Relaxed structures from a DFT study of these cases:
- a 2-atom Rh cluster on monolayer MoSe2
- a single Rh adatom on monolayer MoSe2
- a 3-atom Rh cluster on monolayer MoSe2
- a 4-atom Rh cluster on monolayer MoSe2
- a 5-atom Rh cluster on monolayer MoSe2
- a 6-atom Rh cluster on monolayer MoSe2

They can include metastable forms and reference structures, such as a clean host or a free molecule. Learned potentials proposed many of the starting structures, and made any amorphous part.

A slab (Mo16Rh3Se32, net moment 3 μB), relaxed in rev-vdW-DF2:
51
Lattice="13.2148 0 0 6.6074 11.4444 0 0 0 21.7994" pbc="T T F"
Se 1.665 0.941 2.032
Se 4.938 0.945 2.006
Se 11.577 0.946 1.97
Se 8.257 0.953 1.965
Se 3.304 3.818 1.955
Se 6.605 3.816 1.962
Se 9.91 3.817 1.966
Se 13.214 3.812 1.955
Se 4.953 6.674 1.954
Se 8.258 6.696 2.006
Se 11.558 6.673 1.957
Se 14.865 6.677 1.958
Se 6.625 9.533 2.033
Se 13.215 9.543 1.957
Se 16.52 9.539 1.955
Se 9.889 9.55 2.078
Mo 4.948 2.877 3.639
Mo 8.258 2.861 3.637
Mo 11.565 2.86 3.635
Mo 14.872 2.893 3.64
Mo 3.304 5.722 3.634
Mo 6.59 5.721 3.639
Mo 9.921 5.716 3.65
Mo 13.21 5.719 3.628
Mo 14.867 8.589 3.629
Mo 18.145 8.562 3.64
Mo 13.225 11.439 3.65
Mo 16.521 11.443 3.635
Mo 3.327 0.04 3.722
Mo 13.197 0.01 3.687
Mo 8.236 8.543 3.722
Mo 11.613 8.555 3.653
Se 8.276 0.956 5.312
Se 11.527 0.974 5.325
Se 3.304 3.83 5.318
Se 6.605 3.816 5.309
Se 9.918 3.799 5.312
Se 13.208 3.831 5.309
Se 4.943 6.668 5.318
Se 11.579 6.651 5.323
Se 14.865 6.677 5.297
Se 13.245 9.535 5.323
Se 16.501 9.535 5.309
Se 1.572 1.04 5.386
Se 5.069 1.029 5.397
Se 8.251 6.54 5.397
Se 10.01 9.48 5.358
Se 6.493 9.563 5.386
Rh 8.275 8.61 6.671
Rh 9.896 11.417 6.671
Rh 8.868 10.139 8.47

A slab (Mo16Rh4Se32, net moment 4 μB), relaxed in r2SCAN+rVV10:
52
Lattice="13.2152 0 0 6.6076 11.4447 0 0 0 21.8" pbc="T T F"
Se 13.191 3.823 1.949
Se 1.651 0.916 1.963
Se 8.255 0.948 1.982
Se 11.565 0.947 1.982
Se 4.96 0.964 2.018
Se 3.322 3.809 2.017
Se 9.917 3.819 1.98
Se 4.997 6.674 2.046
Se 11.554 6.684 1.986
Se 14.851 6.696 1.952
Se 6.609 9.526 1.997
Se 9.906 9.536 1.997
Se 13.204 9.548 1.988
Se 16.523 9.53 1.984
Se 6.615 3.836 2.081
Se 8.24 6.665 2.051
Mo 14.811 2.831 3.592
Mo 11.567 2.863 3.634
Mo 13.219 5.726 3.627
Mo 16.478 5.77 3.629
Mo 14.856 8.587 3.635
Mo 6.608 11.437 3.644
Mo 16.517 11.441 3.637
Mo 4.969 2.829 3.689
Mo 8.313 2.833 3.656
Mo 6.62 5.738 3.743
Mo 9.934 5.707 3.658
Mo 8.257 8.602 3.668
Mo 11.562 8.587 3.651
Mo 18.173 8.606 3.665
Mo 9.902 11.443 3.656
Mo 13.224 11.44 3.66
Se 3.17 3.857 5.215
Se 8.282 0.926 5.313
Se 1.638 0.964 5.295
Se 11.564 0.953 5.29
Se 9.949 3.806 5.314
Se 13.222 3.815 5.296
Se 11.589 6.675 5.301
Se 14.838 6.693 5.296
Se 6.606 9.547 5.326
Se 9.919 9.545 5.315
Se 13.22 9.528 5.307
Se 16.502 9.555 5.301
Se 4.949 0.883 5.373
Se 6.735 3.722 5.399
Se 4.822 6.737 5.394
Se 8.372 6.733 5.381
Rh 4.827 3.013 6.619
Rh 6.577 5.72 6.603
Rh 2.377 3.813 7.404
Rh 4.243 5.347 7.587

A slab (Mo16Rh4Se32, net moment 2 μB), relaxed in r2SCAN+rVV10:
52
Lattice="13.2152 0 0 6.6076 11.4447 0 0 0 21.8" pbc="T T F"
Se 1.65 0.971 1.947
Se 6.525 9.574 1.907
Se 8.233 0.933 2.014
Se 4.992 0.982 1.99
Se 11.523 0.954 1.968
Se 3.323 3.826 1.997
Se 6.616 3.823 2.032
Se 9.896 3.785 1.998
Se 13.219 3.813 1.964
Se 4.973 6.66 2.026
Se 8.27 6.675 2.002
Se 11.589 6.683 2.048
Se 14.896 6.678 2.01
Se 16.487 9.516 2.017
Se 9.988 9.577 1.966
Se 13.19 9.513 2.074
Mo 8.23 8.728 3.517
Mo 13.193 0.01 3.599
Mo 3.32 0.051 3.613
Mo 11.578 2.845 3.634
Mo 1.653 2.864 3.623
Mo 6.586 0.002 3.692
Mo 8.249 2.837 3.68
Mo 4.953 2.868 3.67
Mo 3.315 5.708 3.675
Mo 6.607 5.716 3.675
Mo 9.95 5.67 3.653
Mo 13.268 5.687 3.652
Mo 11.53 8.58 3.719
Mo 14.864 8.555 3.699
Mo 18.17 8.588 3.657
Mo 16.507 11.434 3.658
Se 8.316 6.887 5.122
Se 8.26 0.923 5.333
Se 11.577 0.939 5.288
Se 1.632 0.973 5.264
Se 4.931 0.962 5.327
Se 9.925 3.703 5.344
Se 3.293 3.8 5.318
Se 13.236 3.771 5.3
Se 14.888 6.65 5.342
Se 16.525 9.536 5.326
Se 6.602 9.574 5.272
Se 9.748 9.667 5.341
Se 6.619 3.73 5.422
Se 11.638 6.518 5.369
Se 4.957 6.691 5.387
Se 13.214 9.536 5.407
Rh 6.998 5.796 6.602
Rh 11.286 8.453 6.596
Rh 9.703 5.701 6.678
Rh 8.72 7.996 7.201

A slab (Mo16Rh4Se32, net moment 4 μB), relaxed in r2SCAN+rVV10:
52
Lattice="13.2152 0 0 6.6076 11.4447 0 0 0 21.8" pbc="T T F"
Se 1.634 0.947 1.998
Se 4.956 0.925 2.008
Se 8.277 0.947 1.997
Se 11.563 0.956 1.981
Se 3.267 3.842 1.961
Se 6.644 3.843 1.961
Se 9.921 3.825 1.992
Se 13.206 3.825 1.992
Se 4.956 6.674 2.006
Se 8.26 6.684 2.006
Se 11.563 6.684 2.007
Se 14.867 6.684 2.006
Se 6.605 9.522 2.002
Se 9.905 9.524 2.02
Se 13.222 9.524 2.02
Se 16.522 9.522 2.002
Mo 4.956 2.929 3.576
Mo 8.275 2.865 3.648
Mo 14.851 2.864 3.648
Mo 9.849 11.419 3.65
Mo 13.277 11.419 3.65
Mo 16.54 11.439 3.645
Mo 19.802 11.439 3.645
Mo 11.563 2.862 3.653
Mo 6.615 5.724 3.659
Mo 9.91 5.725 3.661
Mo 13.216 5.725 3.661
Mo 16.512 5.724 3.659
Mo 4.956 8.578 3.666
Mo 8.249 8.578 3.674
Mo 11.563 8.577 3.679
Mo 14.877 8.577 3.674
Se 4.956 1.03 5.123
Se 11.563 0.955 5.31
Se 3.309 3.785 5.303
Se 6.602 3.785 5.303
Se 9.918 3.82 5.313
Se 13.209 3.82 5.313
Se 4.956 6.673 5.319
Se 8.257 6.668 5.327
Se 11.563 6.659 5.325
Se 14.87 6.668 5.327
Se 6.6 9.541 5.32
Se 16.527 9.541 5.32
Se 1.534 1.006 5.383
Se 8.378 1.006 5.383
Se 9.91 9.489 5.381
Se 13.217 9.489 5.38
Rh 3.445 0.214 6.603
Rh 6.467 0.214 6.603
Rh 3.74 2.587 7.433
Rh 6.178 2.583 7.434

A slab (Mo16Rh4Se32, net moment 4 μB), relaxed in r2SCAN+rVV10:
52
Lattice="13.2152 0 0 6.6076 11.4447 0 0 0 21.8" pbc="T T F"
Se 1.627 0.978 1.987
Se 4.981 0.977 1.986
Se 8.262 0.957 2.006
Se 11.56 0.957 2.005
Se 3.303 3.816 2.001
Se 6.61 3.816 1.994
Se 9.911 3.821 2.01
Se 13.214 3.816 1.995
Se 4.95 6.671 1.998
Se 8.248 6.65 1.996
Se 11.575 6.65 1.997
Se 14.873 6.671 1.998
Se 6.574 9.545 1.99
Se 9.911 9.532 2.009
Se 13.248 9.546 1.989
Se 16.519 9.539 1.993
Mo 3.304 0.093 3.613
Mo 8.171 8.541 3.626
Mo 11.652 8.542 3.625
Mo -0.001 0.001 3.666
Mo 6.609 0.001 3.667
Mo 4.967 2.871 3.657
Mo 8.255 2.866 3.662
Mo 11.567 2.866 3.662
Mo 14.856 2.871 3.659
Mo 3.304 5.72 3.659
Mo 6.597 5.71 3.658
Mo 9.911 5.729 3.674
Mo 13.225 5.71 3.659
Mo 14.883 8.579 3.654
Mo 18.155 8.579 3.655
Mo 16.519 11.44 3.661
Se 9.911 9.53 5.03
Se 8.269 0.96 5.317
Se 11.554 0.96 5.317
Se 3.304 3.816 5.312
Se 6.607 3.815 5.325
Se 9.912 3.807 5.319
Se 13.215 3.815 5.326
Se 4.949 6.672 5.315
Se 14.874 6.672 5.315
Se 16.519 9.534 5.32
Se 1.611 0.988 5.364
Se 4.996 0.989 5.364
Se 8.243 6.614 5.38
Se 11.579 6.615 5.38
Se 6.54 9.561 5.371
Se 13.283 9.56 5.371
Rh 8.488 8.738 6.663
Rh 11.335 8.739 6.664
Rh 9.912 11.149 6.673
Rh 9.911 9.506 8.623

A slab (Mo16Rh4Se32), relaxed in PBEsol:
52
Lattice="13.0708 0 0 6.5354 11.3196 0 0 0 21.5617" pbc="T T F"
Se 11.437 0.941 1.925
Se 3.227 3.804 1.907
Se 6.576 3.804 1.907
Se 9.809 3.782 1.942
Se 13.065 3.782 1.942
Se 4.902 6.605 1.945
Se 6.537 9.411 1.945
Se 16.337 9.411 1.945
Se 1.633 0.929 1.957
Se 4.902 0.919 1.986
Se 8.17 0.929 1.957
Se 8.172 6.616 1.959
Se 11.437 6.613 1.962
Se 14.702 6.616 1.959
Se 9.804 9.429 1.977
Se 13.07 9.429 1.977
Mo 4.902 2.922 3.53
Mo 8.178 2.834 3.607
Mo 11.437 2.826 3.604
Mo 14.695 2.834 3.607
Mo 3.273 5.665 3.609
Mo 6.53 5.665 3.609
Mo 9.802 5.661 3.619
Mo 13.072 5.661 3.619
Mo 4.902 8.486 3.619
Mo 8.156 8.494 3.633
Mo 11.437 8.488 3.644
Mo 14.718 8.494 3.633
Mo 9.748 11.284 3.629
Mo 13.125 11.284 3.629
Mo 16.359 11.301 3.594
Mo 19.585 11.301 3.594
Se 4.902 1.063 5.1
Se 11.437 0.937 5.264
Se 1.497 0.993 5.345
Se 8.306 0.993 5.345
Se 3.268 3.751 5.288
Se 6.535 3.751 5.288
Se 9.813 3.775 5.275
Se 13.061 3.775 5.275
Se 4.902 6.607 5.284
Se 8.157 6.595 5.28
Se 11.437 6.582 5.292
Se 14.717 6.595 5.28
Se 6.522 9.436 5.285
Se 16.352 9.436 5.285
Se 9.801 9.353 5.376
Se 13.073 9.353 5.376
Rh 3.387 0.177 6.532
Rh 6.416 0.177 6.532
Rh 3.752 2.556 7.292
Rh 6.051 2.556 7.292

A slab (Mo16Rh4Se32), relaxed in rev-vdW-DF2:
52
Lattice="13.2148 0 0 6.6074 11.4444 0 0 0 21.7994" pbc="T T F"
Se 3.265 3.846 1.939
Se 6.646 3.846 1.939
Se 1.644 0.941 1.984
Se 4.955 0.936 2.008
Se 8.267 0.941 1.984
Se 11.563 0.953 1.957
Se 9.919 3.825 1.977
Se 13.207 3.825 1.977
Se 4.955 6.674 1.979
Se 8.263 6.687 1.992
Se 11.563 6.687 1.997
Se 14.863 6.687 1.992
Se 6.609 9.515 1.977
Se 9.909 9.53 2.006
Se 13.217 9.53 2.006
Se 16.517 9.515 1.977
Mo 8.268 2.865 3.647
Mo 11.563 2.857 3.648
Mo 14.858 2.865 3.647
Mo 4.956 2.955 3.572
Mo 16.542 11.426 3.634
Mo 19.799 11.426 3.634
Mo 3.306 5.726 3.651
Mo 6.605 5.726 3.651
Mo 9.91 5.725 3.664
Mo 13.216 5.725 3.663
Mo 4.956 8.578 3.658
Mo 8.247 8.586 3.674
Mo 11.563 8.585 3.685
Mo 14.879 8.586 3.674
Mo 9.852 11.41 3.661
Mo 13.274 11.41 3.661
Se 4.955 1.06 5.131
Se 11.563 0.947 5.316
Se 3.305 3.789 5.34
Se 6.606 3.789 5.34
Se 9.918 3.817 5.327
Se 13.208 3.817 5.327
Se 4.956 6.677 5.334
Se 8.248 6.668 5.334
Se 11.563 6.66 5.344
Se 14.878 6.668 5.334
Se 6.593 9.538 5.335
Se 16.533 9.538 5.335
Se 1.524 0.998 5.388
Se 8.388 0.998 5.388
Se 9.908 9.471 5.421
Se 13.218 9.471 5.421
Rh 3.445 0.205 6.617
Rh 6.467 0.205 6.617
Rh 3.795 2.599 7.398
Rh 6.117 2.599 7.398

A slab (Mo16Rh4Se32, net moment 4 μB), relaxed in PBEsol:
52
Lattice="13.0708 0 0 6.5354 11.3196 0 0 0 21.5617" pbc="T T F"
Se 1.608 0.968 1.94
Se 4.927 0.968 1.939
Se 6.536 3.775 1.944
Se 13.07 3.775 1.944
Se 4.895 6.596 1.948
Se 8.157 6.577 1.948
Se 11.449 6.577 1.948
Se 14.711 6.596 1.948
Se 6.5 9.442 1.938
Se 13.106 9.442 1.938
Se 16.339 9.432 1.943
Se 8.17 0.947 1.96
Se 11.436 0.947 1.96
Se 3.268 3.77 1.953
Se 9.803 3.783 1.964
Se 9.803 9.428 1.983
Mo 3.268 0.11 3.58
Mo 4.915 2.839 3.618
Mo 8.162 2.838 3.62
Mo 11.444 2.838 3.62
Mo 14.691 2.839 3.618
Mo 6.524 5.649 3.617
Mo 13.082 5.648 3.617
Mo 3.268 5.655 3.616
Mo 9.803 5.673 3.634
Mo 8.063 8.441 3.59
Mo 11.543 8.441 3.59
Mo 14.72 8.482 3.612
Mo 17.957 8.482 3.612
Mo 6.538 11.317 3.625
Mo 13.068 11.318 3.625
Mo 16.339 11.312 3.617
Se 9.803 9.422 4.962
Se 1.581 0.985 5.344
Se 4.955 0.985 5.344
Se 8.18 0.951 5.279
Se 11.426 0.951 5.279
Se 3.268 3.773 5.277
Se 6.534 3.776 5.293
Se 9.803 3.766 5.283
Se 13.072 3.776 5.293
Se 4.893 6.597 5.28
Se 14.713 6.597 5.28
Se 16.338 9.427 5.284
Se 6.454 9.462 5.35
Se 13.152 9.462 5.349
Se 8.15 6.533 5.356
Se 11.456 6.533 5.355
Rh 8.382 8.638 6.601
Rh 11.224 8.638 6.601
Rh 9.803 11.037 6.595
Rh 9.803 9.384 8.537

A slab (Mo16Rh4Se32, net moment 4 μB), relaxed in rev-vdW-DF2:
52
Lattice="13.2148 0 0 6.6074 11.4444 0 0 0 21.7994" pbc="T T F"
Se 1.628 0.978 1.971
Se 4.98 0.977 1.971
Se 8.261 0.957 1.992
Se 11.561 0.957 1.992
Se 3.303 3.815 1.985
Se 6.609 3.816 1.975
Se 9.911 3.821 1.995
Se 13.213 3.816 1.975
Se 4.948 6.67 1.981
Se 8.246 6.651 1.978
Se 11.576 6.651 1.978
Se 14.874 6.669 1.981
Se 6.573 9.544 1.971
Se 9.911 9.532 2.004
Se 13.249 9.545 1.971
Se 16.519 9.537 1.974
Mo 3.304 0.106 3.618
Mo 8.16 8.536 3.628
Mo 11.662 8.536 3.628
Mo 4.97 2.87 3.656
Mo 8.252 2.869 3.662
Mo 11.57 2.869 3.662
Mo 14.852 2.87 3.658
Mo 3.304 5.718 3.658
Mo 6.597 5.709 3.657
Mo 9.911 5.734 3.671
Mo 13.225 5.709 3.657
Mo 14.883 8.578 3.653
Mo 18.154 8.577 3.654
Mo 6.611 11.442 3.665
Mo 13.211 11.442 3.666
Mo 16.519 11.437 3.66
Se 9.911 9.528 5.022
Se 8.269 0.961 5.33
Se 11.553 0.96 5.33
Se 3.304 3.814 5.326
Se 6.606 3.817 5.344
Se 9.911 3.808 5.332
Se 13.216 3.817 5.344
Se 4.949 6.671 5.33
Se 14.873 6.671 5.33
Se 16.518 9.532 5.336
Se 1.602 0.993 5.39
Se 5.005 0.995 5.39
Se 8.243 6.61 5.399
Se 11.579 6.611 5.399
Se 6.535 9.563 5.391
Se 13.287 9.562 5.391
Rh 8.493 8.741 6.698
Rh 11.329 8.742 6.698
Rh 9.912 11.15 6.685
Rh 9.91 9.493 8.658

A slab (Mo16Rh5Se32, net moment 3 μB), relaxed in r2SCAN+rVV10:
53
Lattice="13.2152 0 0 6.6076 11.4447 0 0 0 21.8" pbc="T T F"
Se 1.657 0.96 1.987
Se 4.951 0.961 1.986
Se 8.263 0.958 1.996
Se 11.561 0.957 1.997
Se 3.302 3.803 2.002
Se 6.61 3.804 2.021
Se 13.213 3.803 2.021
Se 4.959 6.658 1.992
Se 8.254 6.685 2
Se 11.571 6.685 1.999
Se 14.865 6.66 1.992
Se 6.6 9.547 1.967
Se 13.221 9.545 1.971
Se 16.518 9.522 1.972
Se 9.911 9.56 1.968
Se 9.911 3.839 2.072
Mo 0.009 0.001 3.637
Mo 3.304 0.004 3.649
Mo 6.599 0.004 3.635
Mo 4.959 8.577 3.635
Mo 8.264 8.616 3.624
Mo 11.555 8.613 3.625
Mo 14.864 8.576 3.637
Mo 16.518 11.42 3.642
Mo 1.656 2.84 3.662
Mo 4.949 2.842 3.661
Mo 8.211 2.814 3.677
Mo 11.61 2.815 3.676
Mo 3.303 5.712 3.654
Mo 6.603 5.72 3.671
Mo 13.221 5.721 3.67
Mo 9.912 5.839 3.671
Se 9.91 3.882 5.16
Se 1.653 0.938 5.314
Se 4.956 0.941 5.312
Se 3.303 3.804 5.313
Se 4.941 6.683 5.306
Se 14.884 6.682 5.308
Se 6.612 9.543 5.287
Se 9.909 9.545 5.299
Se 13.211 9.545 5.285
Se 16.521 9.504 5.292
Se 8.267 0.815 5.386
Se 11.556 0.819 5.383
Se 6.559 3.825 5.384
Se 13.262 3.826 5.384
Se 8.154 6.777 5.378
Se 11.675 6.777 5.38
Rh 8.465 2.867 6.641
Rh 11.356 2.87 6.643
Rh 9.914 5.716 6.589
Rh 8.759 4.433 8.532
Rh 11.062 4.431 8.537

A slab (Mo16Rh5Se32, net moment 3 μB), relaxed in r2SCAN+rVV10:
53
Lattice="13.2152 0 0 6.6076 11.4447 0 0 0 21.8" pbc="T T F"
Se 1.671 0.941 2.05
Se 11.573 0.941 2.011
Se 4.925 0.972 1.997
Se 8.292 0.972 1.966
Se 3.286 3.829 1.981
Se 6.62 3.824 1.969
Se 9.928 3.807 1.989
Se 13.231 3.787 1.994
Se 11.578 6.637 1.969
Se 4.956 6.688 1.991
Se 8.262 6.658 1.963
Se 14.877 6.693 2.022
Se 6.568 9.547 1.99
Se 16.494 9.524 2.04
Se 9.884 9.56 2.007
Se 13.232 9.553 2.014
Mo 6.628 0.079 3.623
Mo 4.95 2.906 3.623
Mo 8.268 2.865 3.641
Mo 6.615 5.723 3.635
Mo 9.911 5.714 3.64
Mo 13.231 5.692 3.649
Mo 11.547 8.547 3.609
Mo 8.205 8.552 3.621
Mo 3.322 0.01 3.688
Mo 9.903 0.012 3.668
Mo 1.666 2.867 3.672
Mo 11.572 2.854 3.659
Mo 3.325 5.721 3.653
Mo 4.951 8.57 3.672
Mo 14.859 8.573 3.691
Mo 6.603 11.431 3.682
Se 8.27 0.977 5.314
Se 11.558 0.957 5.327
Se 3.323 3.818 5.316
Se 6.617 3.834 5.289
Se 9.912 3.816 5.304
Se 13.214 3.799 5.322
Se 4.969 6.664 5.316
Se 8.257 6.662 5.301
Se 11.599 6.662 5.289
Se 9.867 9.387 5.271
Se 6.606 9.519 5.323
Se 13.07 9.657 5.26
Se 1.612 0.975 5.412
Se 5.067 1.077 5.357
Se 14.875 6.553 5.384
Se 16.531 9.557 5.373
Rh 10.07 11.297 6.55
Rh 14.588 8.57 6.591
Rh 12.361 7.531 7.437
Rh 10.142 8.711 7.525
Rh 12.248 10.005 7.467

A slab (Mo16Rh5Se32, net moment 1 μB), relaxed in r2SCAN+rVV10:
53
Lattice="13.2152 0 0 6.6076 11.4447 0 0 0 21.8" pbc="T T F"
Se 1.64 0.945 1.989
Se 4.956 0.928 2.016
Se 8.271 0.945 1.989
Se 11.563 0.955 1.969
Se 3.271 3.842 1.967
Se 6.64 3.842 1.967
Se 9.92 3.829 1.99
Se 13.207 3.829 1.99
Se 4.956 6.669 2.006
Se 8.26 6.684 2.009
Se 11.563 6.692 2.015
Se 14.866 6.684 2.009
Se 6.606 9.513 1.995
Se 9.908 9.523 2.023
Se 13.219 9.523 2.023
Se 16.521 9.513 1.995
Mo 4.956 2.936 3.587
Mo 8.272 2.864 3.643
Mo 11.563 2.861 3.646
Mo 14.854 2.864 3.643
Mo 16.538 11.431 3.631
Mo 19.803 11.431 3.631
Mo 6.613 5.723 3.662
Mo 9.912 5.729 3.664
Mo 13.215 5.729 3.664
Mo 16.513 5.723 3.662
Mo 4.955 8.574 3.663
Mo 8.243 8.582 3.675
Mo 11.563 8.582 3.694
Mo 14.883 8.582 3.675
Mo 9.842 11.416 3.654
Mo 13.285 11.416 3.654
Se 4.956 1.011 5.111
Se 11.563 0.949 5.296
Se 3.302 3.788 5.322
Se 6.609 3.788 5.322
Se 9.919 3.819 5.308
Se 13.207 3.819 5.308
Se 4.956 6.671 5.322
Se 8.253 6.669 5.326
Se 11.563 6.659 5.332
Se 14.873 6.669 5.326
Se 6.593 9.542 5.319
Se 16.533 9.542 5.319
Se 1.515 1.01 5.38
Se 8.396 1.01 5.38
Se 9.899 9.497 5.384
Se 13.227 9.497 5.384
Rh 3.427 0.231 6.607
Rh 6.484 0.23 6.607
Rh 3.761 2.611 7.424
Rh 6.149 2.611 7.424
Rh 4.956 0.772 8.636

A slab (Mo16Rh5Se32, net moment 3 μB), relaxed in r2SCAN+rVV10:
53
Lattice="13.2152 0 0 6.6076 11.4447 0 0 0 21.8" pbc="T T F"
Se 8.261 0.938 1.998
Se 11.568 0.944 2.008
Se 1.641 0.963 2.013
Se 4.953 0.955 1.993
Se 3.29 3.82 2.012
Se 6.587 3.797 1.989
Se 9.922 3.759 1.957
Se 13.218 3.813 2.008
Se 4.931 6.683 2.013
Se 8.246 6.684 1.991
Se 11.617 6.695 1.957
Se 14.878 6.677 2.007
Se 13.23 9.544 1.998
Se 16.524 9.534 2.016
Se 6.589 9.555 2.013
Se 9.916 9.564 1.99
Mo 8.252 2.854 3.643
Mo 6.549 5.681 3.633
Mo 9.99 5.677 3.566
Mo 11.565 8.594 3.643
Mo 8.266 8.654 3.633
Mo 3.308 0.016 3.657
Mo 6.605 0.002 3.659
Mo 9.915 0.001 3.669
Mo 13.209 0.008 3.679
Mo 4.944 2.849 3.656
Mo 11.564 2.848 3.659
Mo 14.861 2.865 3.672
Mo 13.227 5.729 3.659
Mo 16.509 5.724 3.679
Mo 4.956 8.583 3.683
Mo 14.868 8.58 3.668
Se 8.327 6.637 5.068
Se 1.655 0.959 5.326
Se 4.956 0.954 5.322
Se 8.258 0.955 5.315
Se 11.556 0.962 5.334
Se 3.301 3.809 5.326
Se 9.893 3.823 5.312
Se 13.208 3.819 5.323
Se 11.547 6.688 5.312
Se 14.857 6.678 5.334
Se 13.214 9.538 5.315
Se 16.507 9.544 5.329
Se 6.602 3.736 5.369
Se 4.92 6.692 5.38
Se 6.576 9.56 5.38
Se 9.977 9.582 5.369
Rh 6.918 5.83 6.67
Rh 8.322 8.261 6.67
Rh 9.161 4.74 7.402
Rh 10.387 6.863 7.402
Rh 8.258 6.677 8.701

A slab (Mo16Rh5Se32, net moment 3 μB), relaxed in PBEsol:
53
Lattice="13.0708 0 0 6.5354 11.3196 0 0 0 21.5617" pbc="T T F"
Se 8.203 0.959 1.913
Se 13.088 3.746 1.947
Se 3.248 3.789 1.935
Se 6.546 3.782 1.917
Se 9.82 3.765 1.937
Se 4.896 6.617 1.94
Se 8.172 6.585 1.91
Se 11.452 6.563 1.918
Se 6.496 9.444 1.94
Se 1.658 0.928 2.006
Se 11.448 0.93 1.962
Se 4.87 0.956 1.953
Se 14.71 6.626 1.982
Se 13.092 9.445 1.983
Se 16.309 9.419 1.995
Se 9.777 9.457 1.97
Mo 9.794 0.014 3.625
Mo 6.562 0.083 3.585
Mo 1.65 2.836 3.633
Mo 8.177 2.834 3.595
Mo 11.445 2.823 3.614
Mo 4.895 2.876 3.58
Mo 13.077 5.63 3.611
Mo 3.287 5.661 3.614
Mo 6.54 5.662 3.587
Mo 9.803 5.652 3.594
Mo 11.421 8.443 3.577
Mo 4.896 8.477 3.63
Mo 8.111 8.454 3.578
Mo 6.532 11.305 3.641
Mo 3.288 0.01 3.659
Mo 14.705 8.479 3.667
Se 6.546 3.795 5.25
Se 9.751 9.27 5.234
Se 12.917 9.559 5.227
Se 8.184 0.972 5.283
Se 11.433 0.95 5.29
Se 5.026 1.074 5.322
Se 3.289 3.776 5.283
Se 9.802 3.774 5.264
Se 13.068 3.756 5.288
Se 14.705 6.475 5.349
Se 4.916 6.592 5.281
Se 8.165 6.585 5.265
Se 11.466 6.584 5.273
Se 6.536 9.413 5.288
Se 16.37 9.463 5.344
Se 1.587 0.968 5.378
Rh 9.961 11.174 6.515
Rh 14.455 8.495 6.553
Rh 12.234 7.471 7.368
Rh 12.125 9.922 7.42
Rh 10.031 8.611 7.478

A slab (Mo16Rh5Se32, net moment 3 μB), relaxed in rev-vdW-DF2:
53
Lattice="13.2148 0 0 6.6074 11.4444 0 0 0 21.7994" pbc="T T F"
Se 8.292 0.971 1.945
Se 6.62 3.824 1.947
Se 8.259 6.659 1.94
Se 1.674 0.938 2.038
Se 11.575 0.941 1.993
Se 4.926 0.967 1.983
Se 3.284 3.83 1.96
Se 9.928 3.805 1.968
Se 13.231 3.788 1.976
Se 11.579 6.642 1.951
Se 4.953 6.691 1.97
Se 14.872 6.697 2.012
Se 6.568 9.548 1.972
Se 13.23 9.547 2.017
Se 16.49 9.523 2.027
Se 9.888 9.556 2.003
Mo 6.635 0.085 3.625
Mo 4.949 2.909 3.617
Mo 8.268 2.865 3.638
Mo 3.325 5.721 3.649
Mo 6.612 5.724 3.628
Mo 9.912 5.715 3.631
Mo 8.2 8.547 3.619
Mo 11.545 8.535 3.625
Mo 3.325 0.009 3.699
Mo 9.903 0.015 3.664
Mo 1.667 2.868 3.671
Mo 11.572 2.854 3.655
Mo 13.221 5.691 3.65
Mo 4.951 8.571 3.671
Mo 14.864 8.573 3.708
Mo 6.603 11.429 3.681
Se 8.275 0.98 5.332
Se 11.558 0.96 5.341
Se 3.325 3.819 5.329
Se 6.617 3.837 5.299
Se 9.912 3.82 5.314
Se 13.212 3.797 5.337
Se 4.968 6.664 5.328
Se 8.254 6.655 5.311
Se 11.595 6.652 5.323
Se 9.857 9.376 5.291
Se 6.607 9.517 5.338
Se 13.064 9.666 5.285
Se 1.61 0.978 5.423
Se 5.077 1.087 5.365
Se 14.873 6.549 5.392
Se 16.545 9.566 5.391
Rh 14.608 8.58 6.627
Rh 10.078 11.298 6.587
Rh 12.359 7.568 7.459
Rh 12.256 10.04 7.52
Rh 10.139 8.721 7.579

A slab (Mo16Rh5Se32, net moment 1 μB), relaxed in PBEsol:
53
Lattice="13.0708 0 0 6.5354 11.3196 0 0 0 21.5617" pbc="T T F"
Se 1.628 0.931 1.945
Se 8.176 0.931 1.945
Se 11.437 0.943 1.921
Se 3.23 3.802 1.912
Se 6.573 3.802 1.912
Se 9.811 3.788 1.94
Se 13.063 3.788 1.94
Se 6.534 9.406 1.946
Se 16.34 9.406 1.946
Se 4.902 0.917 1.987
Se 4.902 6.596 1.957
Se 8.171 6.614 1.962
Se 11.437 6.622 1.968
Se 14.702 6.614 1.962
Se 9.802 9.421 1.979
Se 13.072 9.421 1.979
Mo 4.902 2.92 3.541
Mo 8.179 2.832 3.6
Mo 11.437 2.828 3.602
Mo 14.695 2.832 3.6
Mo 6.542 5.659 3.618
Mo 9.803 5.666 3.622
Mo 13.071 5.666 3.622
Mo 16.332 5.659 3.618
Mo 4.902 8.48 3.621
Mo 8.151 8.492 3.636
Mo 14.723 8.492 3.636
Mo 9.732 11.287 3.625
Mo 13.142 11.287 3.625
Mo 16.357 11.303 3.59
Mo 19.588 11.303 3.59
Mo 11.437 8.49 3.658
Se 4.902 1.025 5.068
Se 11.437 0.937 5.26
Se 3.265 3.746 5.292
Se 6.538 3.746 5.292
Se 9.811 3.776 5.271
Se 13.063 3.775 5.271
Se 4.902 6.596 5.285
Se 8.161 6.595 5.29
Se 11.437 6.58 5.298
Se 14.713 6.595 5.29
Se 6.519 9.438 5.286
Se 16.355 9.438 5.286
Se 1.485 1.006 5.351
Se 8.318 1.006 5.351
Se 9.789 9.381 5.358
Se 13.085 9.381 5.358
Rh 3.384 0.21 6.559
Rh 6.42 0.21 6.559
Rh 3.712 2.578 7.367
Rh 6.09 2.578 7.366
Rh 4.902 0.75 8.579
